Relaxed structures from a DFT study of Hf on Co's site at the basal ⟨a⟩ edge dislocation in Co (P63/mmc)

They can include metastable forms and reference structures, such as a clean host or a free molecule. Learned potentials proposed many of the starting structures, and made any amorphous part.

The defect in the dipole's cell (Co743Hf, net moment 1230.3 μB), relaxed in RPBE with the first 506 atoms held:
744
Lattice="39.1538 0 0 0.0682 24.4975 2.1788 0 0 8.7151" pbc="T T T"
Co 9.427 5.296 0.511
Co 12.111 5.293 0.528
Co 4.012 5.225 0.642
Co 6.728 5.303 0.561
Co 14.832 5.261 0.603
Co 38.115 0.956 0.746
Co 1.569 1.085 0.725
Co 17.309 1.12 0.718
Co 4.181 1.202 0.7
Co 14.694 1.227 0.691
Co 6.795 1.272 0.68
Co 9.428 1.291 0.673
Co 12.07 1.279 0.676
Co 25.227 4.828 0.71
Co 27.77 4.785 0.712
Co 30.311 4.782 0.713
Co 32.853 4.818 0.712
Co 22.678 4.904 0.705
Co 35.397 4.888 0.71
Co 20.113 5.01 0.694
Co 37.952 4.985 0.704
Co 1.378 5.101 0.686
Co 17.511 5.135 0.667
Co 5.88 9.446 0.857
Co 10.704 9.447 0.927
Co 8.297 9.457 0.914
Co 13.114 9.45 0.887
Co 8.098 3.301 1.234
Co 10.758 3.294 1.22
Co 2.815 3.167 1.345
Co 16.056 3.208 1.316
Co 5.452 3.277 1.287
Co 13.414 3.287 1.257
Co 34.178 2.823 1.438
Co 21.295 2.939 1.408
Co 36.756 2.914 1.421
Co 0.197 3.033 1.391
Co 18.688 3.068 1.37
Co 26.546 6.84 1.409
Co 29.05 6.818 1.407
Co 31.555 6.834 1.409
Co 24.046 6.899 1.417
Co 34.058 6.886 1.416
Co 21.556 6.989 1.432
Co 36.555 6.968 1.428
Co 39.034 7.077 1.449
Co 33.972 10.98 1.388
Co 21.711 11.099 1.433
Co 36.426 11.074 1.426
Co 19.091 7.109 1.463
Co 2.326 7.209 1.496
Co 16.668 7.256 1.538
Co 19.27 11.233 1.478
Co 38.873 11.199 1.466
Co 2.159 11.333 1.507
Co 16.831 11.371 1.524
Co 38.774 15.333 1.453
Co 2.073 15.455 1.482
Co 4.541 15.55 1.504
Co 16.923 15.485 1.489
Co 7.018 15.61 1.521
Co 9.498 15.634 1.53
Co 11.977 15.621 1.527
Co 14.454 15.571 1.511
Co 4.726 7.351 1.606
Co 4.603 11.448 1.552
Co 7.053 11.51 1.598
Co 9.497 11.519 1.625
Co 11.937 11.513 1.614
Co 14.385 11.471 1.573
Co 7.105 7.394 1.748
Co 14.284 7.38 1.679
Co 9.499 7.357 1.81
Co 11.901 7.366 1.789
Co 8.084 5.301 2.708
Co 10.768 5.293 2.689
Co 13.466 5.29 2.739
Co 2.685 5.163 2.847
Co 16.184 5.202 2.819
Co 5.364 5.279 2.782
Co 24.104 8.946 2.848
Co 26.58 8.887 2.831
Co 29.059 8.865 2.824
Co 31.539 8.88 2.83
Co 34.017 8.931 2.846
Co 36.408 13.135 2.837
Co 36.815 0.895 2.934
Co 0.264 1.021 2.915
Co 2.875 1.147 2.892
Co 18.617 1.054 2.909
Co 5.487 1.244 2.867
Co 16.001 1.18 2.883
Co 8.109 1.286 2.854
Co 10.75 1.288 2.852
Co 13.384 1.26 2.861
Co 26.499 4.802 2.89
Co 29.041 4.779 2.891
Co 31.582 4.795 2.891
Co 34.124 4.849 2.89
Co 23.953 4.862 2.887
Co 36.673 4.933 2.886
Co 0.084 5.042 2.875
Co 21.398 4.954 2.88
Co 18.818 5.07 2.862
Co 21.639 9.041 2.872
Co 36.488 9.019 2.867
Co 38.945 9.135 2.894
Co 19.189 9.169 2.905
Co 2.234 9.27 2.934
Co 19.297 13.301 2.887
Co 38.848 13.268 2.879
Co 2.138 13.397 2.919
Co 16.854 13.429 2.932
Co 38.682 17.392 2.898
Co 2 17.507 2.923
Co 17 17.535 2.927
Co 4.494 17.596 2.936
Co 14.507 17.618 2.94
Co 6.996 17.656 2.944
Co 9.501 17.681 2.947
Co 12.005 17.668 2.946
Co 1.774 21.559 2.94
Co 17.234 21.588 2.938
Co 4.356 21.657 2.92
Co 6.929 21.723 2.91
Co 12.077 21.736 2.91
Co 14.652 21.68 2.919
Co 9.502 21.751 2.907
Co 16.754 9.315 2.956
Co 4.665 9.403 2.997
Co 14.325 9.43 3.032
Co 4.591 13.5 2.958
Co 14.402 13.522 2.971
Co 7.047 13.562 2.987
Co 9.499 13.581 2.998
Co 11.949 13.57 2.994
Co 38.328 21.434 2.974
Co 9.501 9.449 3.107
Co 7.091 9.462 3.068
Co 11.908 9.45 3.091
Co 6.774 3.299 3.437
Co 9.428 3.297 3.399
Co 12.088 3.293 3.412
Co 1.503 3.099 3.549
Co 17.375 3.14 3.523
Co 4.133 3.23 3.496
Co 14.736 3.26 3.465
Co 35.466 2.864 3.609
Co 19.995 3.001 3.57
Co 38.051 2.971 3.586
Co 27.798 6.824 3.586
Co 30.302 6.821 3.586
Co 22.799 6.94 3.602
Co 25.295 6.865 3.591
Co 32.807 6.855 3.591
Co 35.308 6.923 3.6
Co 20.319 7.046 3.622
Co 37.798 7.02 3.615
Co 1.109 7.141 3.646
Co 35.2 11.022 3.585
Co 37.65 11.134 3.625
Co 20.49 11.164 3.634
Co 37.553 15.265 3.612
Co 0.845 15.397 3.647
Co 3.142 19.59 3.646
Co 15.861 19.616 3.647
Co 5.689 19.667 3.643
Co 8.231 19.712 3.642
Co 10.772 19.718 3.642
Co 13.314 19.685 3.644
Co 36.955 23.383 3.635
Co 0.411 23.512 3.613
Co 18.601 23.545 3.607
Co 3.012 23.633 3.595
Co 5.606 23.722 3.579
Co 13.402 23.739 3.573
Co 15.998 23.662 3.589
Co 8.2 23.768 3.565
Co 10.802 23.773 3.561
Co 17.873 7.18 3.671
Co 3.531 7.281 3.721
Co 0.939 11.266 3.665
Co 18.051 11.304 3.68
Co 3.38 11.396 3.708
Co 15.61 11.429 3.727
Co 18.152 15.428 3.654
Co 3.305 15.506 3.672
Co 15.69 15.533 3.68
Co 5.779 15.585 3.692
Co 8.258 15.627 3.706
Co 10.738 15.632 3.709
Co 13.216 15.601 3.699
Co 0.583 19.487 3.654
Co 15.473 7.331 3.782
Co 5.828 11.487 3.755
Co 8.277 11.519 3.794
Co 10.717 11.517 3.803
Co 13.16 11.499 3.775
Co 5.916 7.396 3.861
Co 13.095 7.382 3.925
Co 8.299 7.373 3.97
Co 10.701 7.354 3.988
Co 6.728 5.302 4.919
Co 9.427 5.296 4.868
Co 12.111 5.294 4.886
Co 14.694 1.227 5.049
Co 6.795 1.272 5.037
Co 9.428 1.291 5.031
Co 12.07 1.279 5.034
Co 1.378 5.101 5.043
Co 17.511 5.135 5.024
Co 4.011 5.226 4.999
Co 14.831 5.261 4.96
Co 25.342 8.911 5.017
Co 27.82 8.871 5.004
Co 30.299 8.868 5.004
Co 32.779 8.901 5.016
Co 22.87 8.989 5.038
Co 35.254 8.971 5.035
Co 37.628 13.2 5.037
Co 38.115 0.956 5.104
Co 1.569 1.085 5.083
Co 17.309 1.12 5.075
Co 4.181 1.202 5.058
Co 25.227 4.828 5.067
Co 27.77 4.785 5.07
Co 30.311 4.782 5.07
Co 32.853 4.818 5.07
Co 22.678 4.904 5.063
Co 35.397 4.888 5.068
Co 20.113 5.01 5.052
Co 37.952 4.985 5.061
Co 20.412 9.102 5.065
Co 37.719 9.074 5.058
Co 1.014 9.201 5.09
Co 17.97 9.241 5.106
Co 3.45 9.34 5.14
Co 0.915 13.334 5.078
Co 18.077 13.368 5.088
Co 3.363 13.453 5.117
Co 15.628 13.481 5.131
Co 0.76 17.452 5.092
Co 3.245 17.555 5.109
Co 5.744 17.63 5.119
Co 13.257 17.647 5.123
Co 15.755 17.58 5.113
Co 8.248 17.673 5.125
Co 10.753 17.679 5.126
Co 0.477 21.499 5.134
Co 3.067 21.612 5.108
Co 15.941 21.639 5.106
Co 5.642 21.695 5.093
Co 8.215 21.742 5.087
Co 10.789 21.749 5.087
Co 13.364 21.713 5.092
Co 5.88 9.446 5.214
Co 15.539 9.382 5.171
Co 13.114 9.45 5.245
Co 5.819 13.536 5.153
Co 8.274 13.576 5.174
Co 10.724 13.579 5.176
Co 13.175 13.552 5.164
Co 10.704 9.447 5.285
Co 8.297 9.457 5.272
Co 5.452 3.278 5.645
Co 8.099 3.301 5.591
Co 10.759 3.294 5.577
Co 13.414 3.287 5.615
Co 0.197 3.033 5.748
Co 18.688 3.068 5.727
Co 2.815 3.167 5.703
Co 16.056 3.208 5.674
Co 33.972 10.98 5.746
Co 6.902 23.75 5.75
Co 9.5 23.775 5.739
Co 12.103 23.761 5.744
Co 34.178 2.823 5.795
Co 21.295 2.939 5.766
Co 36.756 2.914 5.778
Co 26.546 6.84 5.767
Co 29.05 6.818 5.765
Co 31.555 6.834 5.767
Co 24.046 6.899 5.774
Co 34.058 6.886 5.774
Co 21.556 6.989 5.789
Co 36.555 6.968 5.786
Co 19.091 7.109 5.82
Co 39.034 7.077 5.806
Co 21.711 11.099 5.791
Co 36.426 11.074 5.784
Co 19.27 11.233 5.835
Co 38.873 11.199 5.823
Co 38.774 15.333 5.81
Co 2.073 15.455 5.839
Co 16.923 15.485 5.847
Co 38.447 19.429 5.842
Co 1.865 19.542 5.828
Co 4.416 19.633 5.823
Co 17.138 19.57 5.829
Co 6.96 19.694 5.821
Co 9.501 19.72 5.82
Co 12.043 19.706 5.822
Co 14.587 19.655 5.824
Co 38.261 23.447 5.803
Co 1.712 23.575 5.783
Co 17.298 23.608 5.777
Co 4.309 23.683 5.766
Co 14.7 23.706 5.76
Co 2.326 7.209 5.854
Co 16.668 7.256 5.895
Co 2.159 11.333 5.865
Co 4.603 11.448 5.91
Co 16.831 11.371 5.882
Co 14.385 11.471 5.93
Co 4.541 15.55 5.861
Co 7.018 15.61 5.879
Co 9.498 15.634 5.888
Co 11.977 15.621 5.884
Co 14.454 15.571 5.869
Co 4.726 7.352 5.964
Co 14.284 7.38 6.036
Co 7.053 11.51 5.956
Co 9.497 11.519 5.982
Co 11.937 11.513 5.972
Co 7.105 7.393 6.106
Co 11.901 7.366 6.147
Co 9.498 7.357 6.167
Co 10.768 5.293 7.047
Co 5.364 5.28 7.14
Co 8.084 5.301 7.065
Co 13.467 5.29 7.097
Co 2.875 1.147 7.249
Co 5.487 1.244 7.225
Co 16.001 1.18 7.24
Co 8.109 1.286 7.211
Co 10.75 1.288 7.21
Co 13.385 1.26 7.218
Co 26.499 4.802 7.247
Co 29.041 4.779 7.249
Co 31.582 4.795 7.249
Co 34.124 4.849 7.248
Co 23.953 4.862 7.244
Co 36.673 4.933 7.244
Co 0.084 5.042 7.233
Co 21.398 4.954 7.237
Co 18.818 5.07 7.22
Co 2.685 5.163 7.205
Co 16.184 5.202 7.176
Co 24.104 8.946 7.205
Co 26.58 8.887 7.188
Co 29.059 8.865 7.181
Co 31.539 8.88 7.188
Co 34.017 8.931 7.204
Co 21.639 9.041 7.229
Co 36.488 9.019 7.225
Co 36.408 13.135 7.194
Co 19.297 13.3 7.245
Co 38.848 13.268 7.237
Co 36.815 0.895 7.292
Co 0.264 1.021 7.273
Co 18.617 1.054 7.266
Co 38.945 9.135 7.252
Co 19.189 9.169 7.262
Co 2.234 9.27 7.291
Co 16.754 9.314 7.314
Co 2.138 13.397 7.276
Co 16.854 13.429 7.289
Co 4.591 13.5 7.315
Co 14.402 13.522 7.328
Co 7.047 13.562 7.345
Co 38.682 17.392 7.256
Co 2 17.507 7.28
Co 17.001 17.535 7.285
Co 4.494 17.596 7.293
Co 14.507 17.618 7.297
Co 6.996 17.656 7.302
Co 9.501 17.681 7.305
Co 12.005 17.668 7.304
Co 38.328 21.434 7.332
Co 1.774 21.558 7.298
Co 17.234 21.588 7.296
Co 4.356 21.658 7.278
Co 6.929 21.723 7.268
Co 12.077 21.736 7.267
Co 14.652 21.68 7.276
Co 9.502 21.751 7.265
Co 4.665 9.403 7.354
Co 14.325 9.43 7.389
Co 7.091 9.461 7.426
Co 11.908 9.45 7.449
Co 9.499 13.581 7.356
Co 11.949 13.57 7.351
Co 9.501 9.449 7.464
Co 6.773 3.299 7.794
Co 9.428 3.296 7.756
Co 12.088 3.293 7.769
Co 14.736 3.26 7.823
Co 19.995 3.001 7.927
Co 38.051 2.971 7.944
Co 1.503 3.099 7.906
Co 17.375 3.14 7.881
Co 4.133 3.23 7.853
Co 27.798 6.824 7.944
Co 30.302 6.821 7.944
Co 25.295 6.865 7.948
Co 32.807 6.855 7.948
Co 35.2 11.022 7.943
Co 5.605 23.722 7.937
Co 13.402 23.739 7.93
Co 15.998 23.662 7.947
Co 8.2 23.768 7.922
Co 10.802 23.773 7.919
Co 35.466 2.864 7.967
Co 22.799 6.94 7.959
Co 35.308 6.923 7.958
Co 20.319 7.046 7.98
Co 37.798 7.02 7.973
Co 1.109 7.141 8.003
Co 17.873 7.18 8.028
Co 37.65 11.134 7.982
Co 20.49 11.164 7.992
Co 0.939 11.266 8.022
Co 18.051 11.304 8.037
Co 37.553 15.265 7.969
Co 0.845 15.397 8.005
Co 18.152 15.428 8.011
Co 3.305 15.506 8.03
Co 15.69 15.532 8.037
Co 5.779 15.585 8.049
Co 0.583 19.487 8.012
Co 3.142 19.59 8.003
Co 15.861 19.616 8.005
Co 5.689 19.667 8
Co 8.231 19.712 7.999
Co 10.772 19.718 8
Co 13.314 19.685 8.001
Co 36.955 23.383 7.993
Co 0.411 23.512 7.971
Co 18.601 23.545 7.965
Co 3.012 23.633 7.953
Co 3.531 7.281 8.078
Co 15.473 7.33 8.139
Co 3.38 11.396 8.066
Co 15.61 11.429 8.085
Co 5.828 11.487 8.112
Co 13.16 11.5 8.132
Co 8.258 15.627 8.063
Co 10.738 15.632 8.067
Co 13.216 15.601 8.056
Co 5.916 7.397 8.218
Co 8.276 11.519 8.152
Co 10.717 11.517 8.16
Co 8.298 7.372 8.327
Co 10.701 7.354 8.346
Co 13.095 7.382 8.282
Co 25.342 8.911 9.374
Co 27.82 8.871 9.362
Co 30.299 8.868 9.361
Co 32.779 8.901 9.373
Co 22.87 8.989 9.395
Co 35.254 8.971 9.392
Co 20.412 9.102 9.423
Co 37.719 9.074 9.416
Co 1.014 9.201 9.448
Co 37.628 13.2 9.395
Co 0.915 13.334 9.435
Co 18.077 13.368 9.446
Co 0.76 17.452 9.449
Co 5.642 21.695 9.45
Co 8.215 21.742 9.444
Co 10.789 21.749 9.444
Co 13.364 21.713 9.449
Co 17.97 9.241 9.464
Co 3.45 9.34 9.498
Co 15.539 9.382 9.529
Co 3.363 13.453 9.475
Co 5.819 13.536 9.511
Co 15.628 13.481 9.489
Co 8.274 13.576 9.531
Co 10.724 13.579 9.534
Co 13.175 13.551 9.521
Co 3.245 17.555 9.466
Co 5.744 17.63 9.477
Co 13.257 17.647 9.48
Co 15.755 17.58 9.471
Co 8.248 17.673 9.482
Co 10.753 17.679 9.484
Co 0.477 21.499 9.492
Co 3.066 21.612 9.465
Co 15.941 21.639 9.463
Co 1.712 23.575 10.14
Co 17.298 23.608 10.134
Co 4.309 23.683 10.124
Co 6.902 23.75 10.108
Co 14.7 23.706 10.117
Co 9.5 23.776 10.097
Co 12.103 23.761 10.102
Co 38.447 19.429 10.2
Co 1.865 19.542 10.185
Co 4.416 19.632 10.18
Co 17.138 19.57 10.187
Co 6.96 19.694 10.178
Co 9.501 19.72 10.178
Co 12.043 19.706 10.179
Co 14.587 19.655 10.181
Co 38.261 23.447 10.16
Co 19.92 0.992 0.739
Co 27.723 0.716 0.781
Co 30.328 0.733 0.79
Co 25.124 0.785 0.774
Co 32.925 0.764 0.777
Co 35.518 0.844 0.762
Co 22.527 0.868 0.756
Co 29.028 2.745 1.446
Co 23.88 2.843 1.428
Co 26.459 2.771 1.441
Co 31.605 2.769 1.443
Co 26.612 10.926 1.369
Co 29.068 10.905 1.36
Co 31.52 10.923 1.368
Co 24.158 10.992 1.397
Co 24.255 15.105 1.361
Co 33.906 15.073 1.353
Co 21.822 15.231 1.423
Co 36.335 15.198 1.412
Co 19.38 15.365 1.46
Co 29.107 17.051 2.588
Co 31.482 17.1 2.613
Co 29.073 12.95 2.742
Co 26.674 16.978 2.652
Co 33.855 17.119 2.737
Co 24.174 13.042 2.799
Co 26.628 12.963 2.764
Co 31.518 12.972 2.754
Co 33.965 13.029 2.797
Co 21.736 13.166 2.847
Co 24.319 17.16 2.76
Co 36.245 17.258 2.847
Co 23.824 0.816 2.939
Co 34.223 0.799 2.946
Co 21.223 0.928 2.925
Co 21.919 17.291 2.858
Co 19.477 17.422 2.904
Co 26.427 0.741 2.961
Co 29.021 0.714 2.971
Co 31.629 0.739 2.959
Co 22.434 21.339 2.992
Co 35.715 21.305 3.011
Co 19.819 21.47 2.956
Co 25.115 21.189 3.05
Co 30.399 21.175 3.11
Co 33.08 21.208 3.061
Co 27.749 21.25 3.189
Co 27.84 10.912 3.541
Co 30.295 10.909 3.542
Co 25.45 15.016 3.51
Co 27.88 15 3.461
Co 30.287 15.012 3.453
Co 32.696 15.037 3.501
Co 30.317 2.748 3.623
Co 25.17 2.8 3.613
Co 27.744 2.754 3.624
Co 32.891 2.791 3.619
Co 22.59 2.887 3.597
Co 32.747 10.947 3.556
Co 22.932 11.043 3.595
Co 25.383 10.953 3.561
Co 35.122 15.129 3.566
Co 23.034 15.163 3.576
Co 20.6 15.299 3.623
Co 23.817 23.292 3.641
Co 21.202 23.419 3.622
Co 34.524 19.247 3.723
Co 23.59 19.28 3.704
Co 20.979 19.401 3.666
Co 37.157 19.369 3.676
Co 18.41 19.516 3.653
Co 26.426 23.23 3.666
Co 29.105 23.211 3.671
Co 31.736 23.214 3.667
Co 34.35 23.279 3.655
Co 31.829 19.187 3.805
Co 26.29 19.144 3.878
Co 29.168 19.172 3.914
Co 27.886 17.135 4.732
Co 30.293 17.095 4.753
Co 32.667 17.095 4.849
Co 27.851 12.954 4.93
Co 30.294 12.962 4.923
Co 25.495 17.052 4.869
Co 25.402 12.997 4.964
Co 32.74 12.996 4.954
Co 22.956 13.1 5.003
Co 35.187 13.077 4.996
Co 20.518 13.233 5.046
Co 23.123 17.224 5.001
Co 35.044 17.188 4.981
Co 27.724 0.723 5.142
Co 30.33 0.724 5.145
Co 25.12 0.777 5.127
Co 32.929 0.767 5.13
Co 35.52 0.845 5.119
Co 22.521 0.873 5.109
Co 19.918 0.993 5.095
Co 37.457 17.325 5.057
Co 20.703 17.36 5.065
Co 18.242 17.48 5.096
Co 21.116 21.409 5.148
Co 18.52 21.534 5.123
Co 23.742 21.28 5.187
Co 34.406 21.252 5.211
Co 37.027 21.372 5.168
Co 26.4 21.173 5.306
Co 29.095 21.185 5.343
Co 31.768 21.2 5.258
Co 26.672 15.02 5.648
Co 29.079 15.025 5.616
Co 26.613 10.925 5.726
Co 29.067 10.905 5.717
Co 31.519 10.925 5.726
Co 31.487 15.023 5.654
Co 24.242 15.084 5.729
Co 33.908 15.074 5.712
Co 29.03 2.744 5.803
Co 23.881 2.842 5.785
Co 26.457 2.769 5.798
Co 31.605 2.768 5.799
Co 24.158 10.995 5.757
Co 21.818 15.23 5.781
Co 36.337 15.197 5.771
Co 19.379 15.365 5.819
Co 19.688 19.461 5.835
Co 27.76 23.186 5.841
Co 30.421 23.21 5.844
Co 33.047 23.246 5.841
Co 25.121 23.259 5.826
Co 35.654 23.33 5.824
Co 22.506 23.359 5.809
Co 19.898 23.485 5.793
Co 24.891 19.206 5.894
Co 33.188 19.21 5.938
Co 22.269 19.345 5.857
Co 35.853 19.31 5.873
Co 27.74 19.196 6.002
Co 30.511 19.185 5.986
Co 29.082 17.121 6.896
Co 26.71 17.103 6.955
Co 31.468 17.095 6.975
Co 26.62 12.967 7.119
Co 29.08 12.955 7.096
Co 31.516 12.977 7.116
Co 24.329 17.144 7.121
Co 33.847 17.127 7.096
Co 24.178 13.047 7.165
Co 33.965 13.029 7.154
Co 21.737 13.165 7.203
Co 21.925 17.295 7.218
Co 36.243 17.259 7.205
Co 26.422 0.735 7.312
Co 29.025 0.709 7.322
Co 31.634 0.749 7.316
Co 23.819 0.827 7.296
Co 34.224 0.803 7.304
Co 21.221 0.932 7.283
Co 19.478 17.422 7.262
Co 22.418 21.348 7.345
Co 19.816 21.472 7.312
Co 25.025 21.241 7.389
Co 33.095 21.22 7.414
Co 35.718 21.307 7.367
Co 30.472 21.202 7.456
Co 27.743 21.146 7.551
Co 27.876 14.973 7.782
Co 30.278 15.04 7.816
Co 27.841 10.91 7.896
Co 30.293 10.909 7.899
Co 32.746 10.947 7.913
Co 25.385 10.953 7.918
Co 32.695 15.037 7.857
Co 25.465 15.058 7.867
Co 35.121 15.132 7.923
Co 23.034 15.16 7.935
Co 27.744 2.749 7.98
Co 30.316 2.749 7.98
Co 25.171 2.8 7.971
Co 32.892 2.793 7.978
Co 22.589 2.889 7.957
Co 22.933 11.044 7.953
Co 20.601 15.299 7.98
Co 26.19 19.199 8.023
Co 20.976 19.403 8.023
Co 37.158 19.369 8.033
Co 18.409 19.516 8.01
Co 26.437 23.228 7.998
Co 29.092 23.2 8.007
Co 31.739 23.228 8.028
Co 23.81 23.31 8.002
Co 34.352 23.283 8.013
Co 21.2 23.423 7.98
Co 29.228 19.198 8.092
Co 31.849 19.195 8.146
Co 23.575 19.281 8.054
Co 34.527 19.253 8.081
Co 27.902 16.957 9.067
Co 30.261 17.164 9.124
Co 25.542 17.14 9.229
Co 32.654 17.086 9.203
Co 27.853 12.948 9.283
Co 25.397 12.999 9.316
Co 30.297 12.959 9.277
Co 32.74 12.997 9.312
Co 35.037 17.191 9.336
Co 22.956 13.105 9.362
Co 35.187 13.077 9.353
Co 20.519 13.234 9.404
Co 23.135 17.219 9.354
Co 37.456 17.325 9.414
Co 20.709 17.36 9.422
Co 18.243 17.48 9.453
Co 21.114 21.409 9.508
Co 37.027 21.371 9.526
Co 18.521 21.533 9.481
Co 31.786 21.206 9.619
Co 23.72 21.29 9.55
Co 26.298 21.286 9.573
Co 29.185 21.27 9.623
Co 34.406 21.251 9.572
Co 26.669 14.99 10.004
Co 29.083 14.999 9.984
Co 31.481 15.031 10.005
Co 22.269 19.341 10.214
Co 35.854 19.309 10.231
Co 19.687 19.46 10.194
Co 27.759 23.174 10.202
Co 30.441 23.231 10.217
Co 25.101 23.28 10.202
Co 33.053 23.252 10.201
Co 35.656 23.33 10.182
Co 22.499 23.366 10.169
Co 19.897 23.486 10.151
Co 24.851 19.226 10.261
Hf 27.706 19.203 10.308
Co 33.186 19.202 10.296
Co 30.572 19.201 10.36
